Relaxed structures: amorphous Si66Al17Y17 oxide

A learned potential made each cell by melting and quenching, and DFT then relaxed it at 0 K.

A cell of the glass, with its volume free (Al6O64Si23Y6), relaxed in r2SCAN+rVV10:
99
Lattice="11.1556 0 0 0 11.1556 0 0 0 11.1556" pbc="T T T"
O 5.56 3.183 0.004
O 7.743 10.327 0.091
O 4.166 1.053 0.306
O 10.15 0.166 0.354
O 1.038 7.768 0.428
O 6.396 5.765 0.503
O 5.909 8.367 0.54
O 2.984 3.384 0.609
Si 9.215 10.035 0.587
Si 10.362 1.706 0.859
O 2.838 5.945 0.909
O 3.55 8.277 1.222
O 0.735 1.781 1.4
Si 2.197 7.418 1.491
Y 7.695 7.43 1.459
Si 2.98 4.547 1.726
Si 4.197 0.703 1.945
O 5.096 10.545 1.859
O 9.252 2.104 1.952
O 9.227 9.352 2.097
Al 5.007 8.81 2.201
O 2.718 0.528 2.547
O 4.411 4.468 2.496
O 5.017 1.899 2.7
Si 1.158 0.997 2.755
O 8.136 5.649 2.79
O 1.842 4.355 2.873
O 1.683 7.344 2.955
O 6.564 8.297 2.991
O 0.101 11.013 3.026
Y 8.062 3.353 3.091
Si 4.743 3.277 3.563
Al 9.972 10.003 3.568
O 4.352 8.88 3.948
O 1.076 2.067 3.978
O 10.278 6.312 4.115
Si 1.91 3.402 4.236
O 6.091 3.657 4.312
Si 8.762 5.948 4.29
O 8.475 10.518 4.436
O 3.461 3.017 4.488
Y 1.1 6.498 4.826
O 10.867 9.219 4.838
O 7.999 2.026 4.882
O 8.483 4.502 5.048
Y 6.573 9.025 4.993
O 3.48 6.536 5.117
O 7.939 7.097 5.162
Si 3.574 8.108 5.152
O 1.308 4.309 5.401
Si 8.191 0.559 5.513
O 2.013 8.495 5.534
O 1.838 11.033 5.677
Al 7.068 3.567 5.84
Si 0.915 9.673 5.779
O 6.775 11.108 6.148
O 4.399 8.847 6.419
O 4.37 0.577 6.569
O 9.29 0.549 6.693
Si 2.788 0.549 6.842
O 6.637 5.128 6.798
Al 7.595 6.623 6.84
O 10.677 2.781 6.858
O 2.316 2.069 7.042
O 6.391 2.4 6.962
Al 0.545 4.144 7.003
O 11.109 5.824 6.992
Si 5.847 0.908 7.223
O 4.05 3.989 7.225
O 6.564 8.014 7.161
O 0.358 9.578 7.3
Si 10.039 1.591 7.689
Al 5.142 5.154 7.739
Si 5.046 8.172 7.76
Si 2.917 3.225 8.031
O 8.82 6.739 8.009
O 4.404 6.725 8.085
O 2.415 10.905 8.227
Si 10.263 6.152 8.338
O 1.646 4.129 8.355
Si 0.854 10.527 8.522
O 11.09 0.7 8.566
O 5.948 0.401 8.726
O 8.951 2.283 8.7
O 10.048 4.716 9.092
O 4.961 8.853 9.219
O 11.107 7.138 9.303
O 3.601 2.534 9.353
O 5.642 5.066 9.422
Si 9.312 3.451 9.763
O 0.797 9.644 9.859
Si 0.095 8.294 10.401
O 7.958 3.969 10.498
Y 4.699 7.008 10.618
Y 5.771 10.46 10.564
Si 6.444 4.471 10.683
O 10.315 2.806 10.832
Si 4.069 2.583 10.87
O 9.753 8.683 10.922

A cell of the glass, with its volume free (Al6O64Si23Y6), relaxed in r2SCAN+rVV10:
99
Lattice="11.0114 0 0 0 11.0114 0 0 0 11.0114" pbc="T T T"
O 5.202 9.606 0.094
O 0.326 1.783 0.517
Si 0.716 5.902 0.538
Al 8.417 10.67 0.626
O 2.81 2.539 0.775
Si 5.383 0.033 0.886
O 9.053 2.967 0.893
O 10.19 6.019 0.93
O 7.509 6.203 0.896
Y 5.688 4.742 1.011
O 4.014 6.337 1.104
O 6.905 0.336 1.336
O 2.763 9.407 1.37
Si 1.501 2.029 1.586
O 1.549 5.867 1.926
Al 8.886 6.375 1.959
O 9.346 10.178 1.965
O 6.722 3.035 2.122
O 4.566 0.063 2.312
Si 8.301 3.152 2.279
O 1.942 0.701 2.373
Si 3.096 5.979 2.383
Si 2.961 10.454 2.543
O 1.019 3.134 2.693
O 3.328 4.434 2.926
O 8.81 4.667 2.913
O 8.72 7.785 2.888
O 5.795 5.431 3.05
Si 8.827 9.345 3.275
O 8.742 1.994 3.375
Y 6.423 0.78 3.746
Si 1.991 3.911 3.742
O 3.077 6.942 3.687
O 7.422 10.025 3.762
O 2.911 9.936 4.038
Si 5.802 4.708 4.438
O 0.634 7.723 4.452
O 9.85 9.556 4.549
O 5.168 3.175 4.618
Si 8.792 4.773 4.614
O 1.371 5.15 4.579
O 2.53 2.808 4.795
Si 1.857 6.717 4.765
Si 9.383 2.003 4.914
O 7.29 4.305 4.965
O 4.286 0.854 5.165
O 9.698 3.563 5.207
O 9.196 6.167 5.157
O 10.682 1.189 5.251
Si 3.972 2.419 5.39
Si 10.971 8.814 5.437
O 5.112 5.653 5.581
Al 2.99 10.598 5.63
O 8.049 1.416 5.68
O 1.111 9.946 5.971
O 2.295 7.055 6.26
O 6.303 8.081 6.368
O 6.348 10.791 6.407
Al 0.506 0.506 6.58
O 4.021 9.425 6.635
O 2.223 0.971 6.798
Si 5.733 6.579 6.768
O 10.373 8.243 6.84
O 3.944 2.868 7.002
Si 5.655 9.455 6.976
Si 7.403 0.855 7.097
Y 9.073 6.479 7.277
O 6.915 5.688 7.406
Al 3.226 7.899 7.398
Si 2.568 2.274 7.781
O 4.545 6.83 7.825
O 6.732 2.066 7.871
O 1.449 3.369 7.916
O 8.39 10.971 7.999
O 10.83 0.729 8.126
O 10.853 5.756 8.228
Y 5.837 3.903 8.36
O 5.794 9.514 8.581
O 2.445 8.443 8.82
Al 0.378 4.278 8.99
Y 0.299 7.882 8.968
Si 9.711 10.959 8.963
O 3.029 1.694 9.212
O 8.652 6.951 9.41
O 10.103 3.163 9.474
O 10.244 9.603 9.545
O 6.833 4.897 9.985
Si 6.336 9.034 10.026
O 6.145 7.432 10.121
O 4.579 3.637 10.196
Si 7.451 6.378 10.269
O 9.239 0.823 10.398
Si 3.767 2.289 10.523
O 7.729 9.601 10.472
O 1.065 4.678 10.561
Si 10 2.296 10.784
O 1.239 7.27 10.834
O 4.854 1.154 10.902
Y 3.27 8.084 10.867

A cell of the glass, with its volume free (Al6O64Si23Y6), relaxed in r2SCAN+rVV10:
99
Lattice="10.9933 0 0 0 10.9933 0 0 0 10.9933" pbc="T T T"
O 8.137 5.008 0.061
O 8.956 2.352 0.193
O 1.895 2.941 0.243
O 4.058 1.374 0.387
O 9.157 10.755 0.441
Si 10.036 1.18 0.451
Si 9.679 4.988 0.528
Si 6.006 8.503 0.578
O 10.091 6.553 0.699
Y 3.579 10.161 0.902
O 1.401 7.79 1.109
Si 3.028 2.364 1.208
O 4.664 8.057 1.451
O 7.25 9.07 1.506
O 7.16 0.816 1.609
Si 8.056 10.463 1.675
Si 0.078 7.115 1.83
O 10.579 1.471 1.946
O 3.767 3.535 2.014
O 9.704 4.332 2.042
O 2.237 1.281 2.139
Y 8.034 2.732 2.529
O 0.89 5.947 2.62
O 6.29 3.94 2.74
Y 3.065 7.164 2.725
O 10.111 7.96 2.808
Si 0.847 1.729 2.946
O 2.92 9.65 2.972
O 8.964 10.317 3.017
Si 4.787 4.081 3.168
O 0.99 3.27 3.339
Al 10.942 4.631 3.305
O 4.237 5.535 3.732
Si 9.516 9.053 3.858
O 0.67 0.833 4.209
O 8.449 2.187 4.47
Si 3.235 10.179 4.45
O 3.448 0.787 4.635
O 4.488 3.197 4.553
O 1.977 7.43 4.572
O 10.926 9.391 4.654
O 10.211 5.176 4.778
O 4.499 9.245 4.893
O 8.438 8.663 4.953
Si 1.108 8.479 5.347
Si 3.84 2.081 5.517
O 2.032 9.879 5.596
Al 0.557 0.14 5.734
Y 4.155 5.153 6.066
O 2.764 3.141 6.299
Si 10.018 4.71 6.282
Si 4.829 8.728 6.409
O 9.94 0.087 6.472
Y 8.429 1.783 6.459
O 10.971 3.384 6.497
Al 7.722 9.117 6.469
O 4.921 1.563 6.581
O 5.993 4.497 6.583
O 6.287 8.145 6.569
O 8.531 4.186 6.677
O 6.955 10.869 6.698
O 3.741 7.575 6.788
O 0.466 8.107 6.756
O 1.304 1.195 6.918
Si 1.337 2.758 7.158
O 4.521 10.014 7.339
Si 5.526 0.285 7.387
O 10.289 5.84 7.399
Si 7.173 4.312 7.655
O 1.863 6.173 7.655
Si 0.395 6.909 7.846
O 8.858 9.092 7.791
Si 9.711 10.428 7.994
Si 3.201 6.938 8.232
O 7.262 2.823 8.31
O 4.279 5.753 8.342
O 0.228 10.237 8.586
O 8.864 0.618 8.699
O 1.359 3.349 8.653
O 7.21 5.52 8.73
O 5.506 0.755 8.937
O 2.599 0.617 9.177
O 4.121 3.138 9.194
O 0.258 7.454 9.33
O 2.978 7.922 9.454
Si 1.198 0.017 9.637
Al 4.014 1.513 9.568
Al 4.128 4.722 9.778
Y 7.389 1.365 10.031
Si 1.37 4.021 10.144
O 2.471 5.203 10.273
Si 6.871 5.742 10.322
Al 1.472 8.126 10.349
O 0.241 1.085 10.386
O 10.826 4.389 10.524
O 6.687 7.321 10.676
O 1.639 9.861 10.723
O 5.515 5.008 10.766
O 5.415 9.805 10.815

A cell of the glass, with its volume free (Al6O66Si24Y6), relaxed in r2SCAN+rVV10:
102
Lattice="11.3405 0 0 0 11.3405 0 0 0 11.3405" pbc="T T T"
O 3.479 2.661 0.663
O 6.524 4.761 0.707
Si 10.05 1.926 0.796
O 8.505 1.502 0.901
O 3.261 5.32 0.865
Si 11.282 4.579 1.03
Si 7.412 6.124 1.084
O 6.596 7.503 1.109
O 10.006 3.54 1.19
O 10.391 9.25 1.236
O 3.996 8.007 1.42
Si 2.916 3.882 1.525
O 6.088 10.145 1.644
O 1.244 3.658 1.672
O 11.099 1.208 1.76
O 6.013 1.376 1.756
Si 3.448 6.593 1.914
O 10.847 5.817 1.972
Al 5.532 8.507 2.074
Y 7.347 3.061 2.291
O 8.158 5.587 2.436
O 2.01 6.658 2.614
Si 5.828 0.057 2.666
Al 0.808 2.065 2.825
Si 10.262 9.111 2.863
O 3.48 3.762 3.044
O 4.608 6.035 2.958
Si 9.638 6.061 3.014
O 9.548 7.663 3.214
O 4.367 11.112 3.252
O 2.172 1.214 3.356
O 0.392 9.087 3.565
O 9.374 10.292 3.588
O 5.959 8.262 3.705
O 6.975 0.129 3.823
O 8.694 2.71 3.824
Al 1.478 7.678 3.846
Si 4.55 4.695 3.861
O 6.056 3.968 3.99
O 0.041 2.895 4.09
Si 3.331 0.57 4.211
O 9.901 5.046 4.238
Si 9.941 3.414 4.509
Si 8.173 10.739 4.618
O 2.788 8.369 4.735
O 4.267 1.614 5.051
O 0.428 7.019 5.121
Si 6.284 8.534 5.219
O 7.655 9.385 5.325
O 2.805 10.809 5.294
O 4.362 4.91 5.449
Al 5.921 4.19 5.84
O 8.568 0.356 5.904
O 9.116 6.697 5.911
O 5.057 9.31 5.917
Si 3.469 9.351 5.85
Y 0.824 9.4 6.033
O 9.838 3.249 6.145
O 6.543 7.227 6.157
Si 10.71 6.692 6.258
O 10.933 10.915 6.613
Si 4.544 1.617 6.652
O 7.294 4.874 6.766
Si 7.781 6.432 6.79
O 5.743 2.756 6.853
O 11.025 5.425 7.211
O 2.602 9.16 7.173
Si 9.472 11.151 7.162
O 5.092 0.272 7.306
O 3.097 1.907 7.327
Si 10.772 3.811 7.346
O 10.849 7.993 7.259
O 0.864 3.143 7.507
O 8.803 9.882 7.906
Y 7.805 2.695 8.185
Si 1.879 2.194 8.327
O 8.282 7.06 8.278
Al 9.546 8.411 8.33
O 9.653 0.963 8.351
O 9.797 3.695 8.608
O 0.977 0.926 8.848
Al 5.452 0.133 8.98
O 6.943 1.108 9.31
Si 10.851 0.742 9.511
O 2.533 2.908 9.621
O 7.562 4.236 9.697
Y 9.662 5.539 9.783
O 5.87 10.007 9.838
O 5.804 6.233 9.941
O 10.094 8.156 9.979
O 4.398 1.028 10.097
O 5.047 3.607 10.123
Y 6.793 8.124 10.179
O 10.694 10.651 10.26
Si 3.889 2.504 10.432
Si 6.164 4.742 10.362
O 10.568 1.888 10.6
O 0.092 5.039 10.873
Si 9.902 9.424 11.026
O 8.312 9.704 11.042
Y 7.014 0.136 11.293
O 8.448 6.435 11.258

A cell of the glass, with its volume free (Al6O64Si23Y6), relaxed in r2SCAN+rVV10:
99
Lattice="11.2415 0 0 0 11.2415 0 0 0 11.2415" pbc="T T T"
O 5.604 3.78 0.098
O 0.437 7.752 0.102
O 3.821 1.936 0.433
Si 6.756 4.869 0.395
Si 0.583 6.184 0.393
Y 5.624 9.898 0.377
Y 2.422 8.438 0.759
Si 9.66 3.966 0.919
O 10.63 5.302 1.03
O 7.991 10.129 1.128
O 3.658 10.215 1.051
O 8.076 4.363 1.179
O 6.091 6.083 1.276
O 1.846 6.212 1.54
Al 8.851 8.595 1.561
Si 3.654 2.385 2.012
O 2.877 3.814 2.004
O 10.137 2.982 2.146
O 10.287 8.979 2.331
O 1.432 9.98 2.304
O 8.053 7.362 2.397
O 5.742 8.568 2.374
O 5.815 11.112 2.374
Si 6.499 7.072 2.519
O 5.159 2.547 2.585
Al 2.981 10.806 2.562
O 10.54 0.373 2.748
O 2.774 1.251 2.713
Si 2.336 5.151 2.732
O 8.083 1.503 2.892
Si 11.185 10.127 2.93
Al 6.378 1.407 3.039
Si 9.651 1.708 3.021
O 3.61 5.893 3.432
Si 5.487 9.885 3.434
O 1.178 4.896 3.78
O 3.926 9.949 3.783
O 6.035 6.571 3.978
Si 4.776 5.728 4.537
O 0.07 9.771 4.531
O 10.081 2.114 4.6
O 5.334 4.222 4.705
O 6.501 10.051 4.66
O 5.987 1.462 4.814
O 8.965 4.668 5.025
O 3.546 2.317 5.066
Y 11.083 4.126 5.177
Si 5.097 2.759 5.292
O 1.948 0.125 5.569
Al 6.776 0.026 5.92
Si 0.627 10.49 5.891
O 4.224 6.269 5.961
O 8.639 7.207 6.01
O 8.122 1.099 6.097
Si 9.622 1.49 6.07
Si 2.537 1.561 6.06
O 10.494 0.126 6.234
O 1.269 2.533 6.297
Si 8.953 5.669 6.262
Y 9.373 9.063 6.485
O 5.343 2.906 6.907
O 10.466 5.409 6.904
O 0.542 9.367 7.01
O 7.476 9.951 7.078
O 10.114 2.527 7.245
O 5.773 0.406 7.44
O 3.324 1.368 7.486
O 7.981 5.164 7.606
Si 4.059 6.307 7.563
Si 4.865 1.694 7.865
Al 0.542 2.148 7.891
O 2.766 5.439 8.033
O 3.874 7.822 8.084
O 5.438 5.766 8.237
Al 6.494 10.328 8.45
O 0.81 0.625 8.516
O 9.755 8.757 8.592
O 0.894 3.64 8.732
Si 6.97 5.922 8.67
Y 9.894 4.372 8.869
O 7.489 7.46 8.885
Y 0.402 9.969 9.215
Si 2.089 4.605 9.262
O 5.018 9.855 9.278
O 5.125 1.999 9.417
Si 9.027 7.657 9.507
Si 3.88 8.691 9.45
O 9.776 6.293 9.719
O 2.388 9.198 9.822
O 3.326 3.828 9.924
O 7.367 10.592 9.951
O 7.225 5.228 10.11
O 1.317 5.512 10.338
Si 4.469 2.921 10.593
O 10.079 10.795 10.581
O 9.794 3.328 10.711
O 4.373 8.007 10.857
O 8.793 8.458 10.945
Si 8.657 10.23 10.87

A cell of the glass, with its volume free (Al6O64Si23Y6), relaxed in r2SCAN+rVV10:
99
Lattice="11.0378 0 0 0 11.0378 0 0 0 11.0378" pbc="T T T"
Si 2.355 10.859 0.239
O 6.93 0.801 0.446
O 10.243 2.253 0.443
O 9.407 10.773 0.368
Si 10.66 0.734 0.642
Si 4.103 6.099 0.551
O 2.586 6.719 0.572
O 2.178 9.327 0.633
Y 3.052 3.081 1.174
O 5.128 7.181 1.201
Y 10.184 4.021 1.511
O 2.634 0.727 1.646
O 4.179 4.882 1.616
O 10.522 6.726 1.626
Si 6.562 1.544 1.837
O 5.328 2.593 1.808
O 1.315 4.293 1.969
O 8.231 5.368 2.095
O 0.091 0.436 2.184
O 7.841 2.488 2.336
Y 1.677 6.335 2.652
Si 9.162 6.56 2.68
Si 5.027 7.5 2.788
Si 1.544 0.475 2.886
O 5.438 9.041 2.889
O 6.287 0.438 2.969
Y 6.266 4.395 3.01
O 8.662 8.022 3.029
O 3.556 7.198 3.455
O 10.311 2.941 3.734
O 5.957 6.496 3.692
O 1.832 10.133 3.656
O 1.688 1.835 3.772
Al 8.665 2.281 3.899
O 10.008 5.814 3.865
Si 5.932 10.198 3.88
O 0.748 7.675 4.376
Al 8.817 9.143 4.356
O 10.405 9.843 4.518
O 8.615 0.805 4.68
Si 0.6 2.692 4.656
O 7.583 3.436 4.746
Si 0.859 9.3 4.67
O 7.215 9.706 4.736
O 4.714 10.525 4.896
O 4.737 4.304 5.021
O 1.294 4.063 5.208
Al 10.436 6.781 5.221
Y 4.533 6.461 5.557
O 9.133 7.882 5.736
O 0.251 1.825 5.978
O 4.244 1.823 5.981
O 2.558 6.147 6.127
O 1.527 9.487 6.148
Al 7.929 0.379 6.186
Si 4.811 0.315 6.305
Si 4.716 3.326 6.338
Si 7.678 3.572 6.384
Si 1.412 5.138 6.461
O 11.017 5.899 6.584
O 6.324 0.489 6.733
O 8.618 4.775 6.777
O 8.339 2.112 7.003
O 6.189 3.517 6.988
O 8.74 10.142 7.02
Si 9.189 8.652 7.21
O 4.008 10.546 7.425
Si 0.519 1.539 7.549
O 3.756 3.842 7.555
O 5.088 6.915 7.566
Si 0.89 9.568 7.636
O 10.725 8.506 7.698
O 0.277 0 7.867
O 1.989 1.964 8.03
O 1.358 4.459 7.988
O 8.376 7.786 8.298
O 10.453 2.421 8.394
Y 9.987 4.858 8.449
Si 8.805 2.229 8.619
Si 2.554 3.402 8.553
O 1.939 9.237 8.823
Al 3.61 9.922 8.937
Si 5.008 7.041 9.14
O 8.394 3.603 9.249
O 8.379 0.858 9.283
O 3.964 8.267 9.614
O 6.442 7.268 9.845
Si 7.788 8.094 9.79
O 4.44 5.783 10.033
O 2.755 3.409 10.128
O 7.439 9.64 10.079
O 3.538 0.056 10.229
O 0.48 7.545 10.248
Al 2.133 8.083 10.443
Si 8.024 0.007 10.602
O 10.219 5.284 10.601
O 0.927 0.427 10.75
O 8.896 7.584 10.843
Si 10.329 6.845 11.01
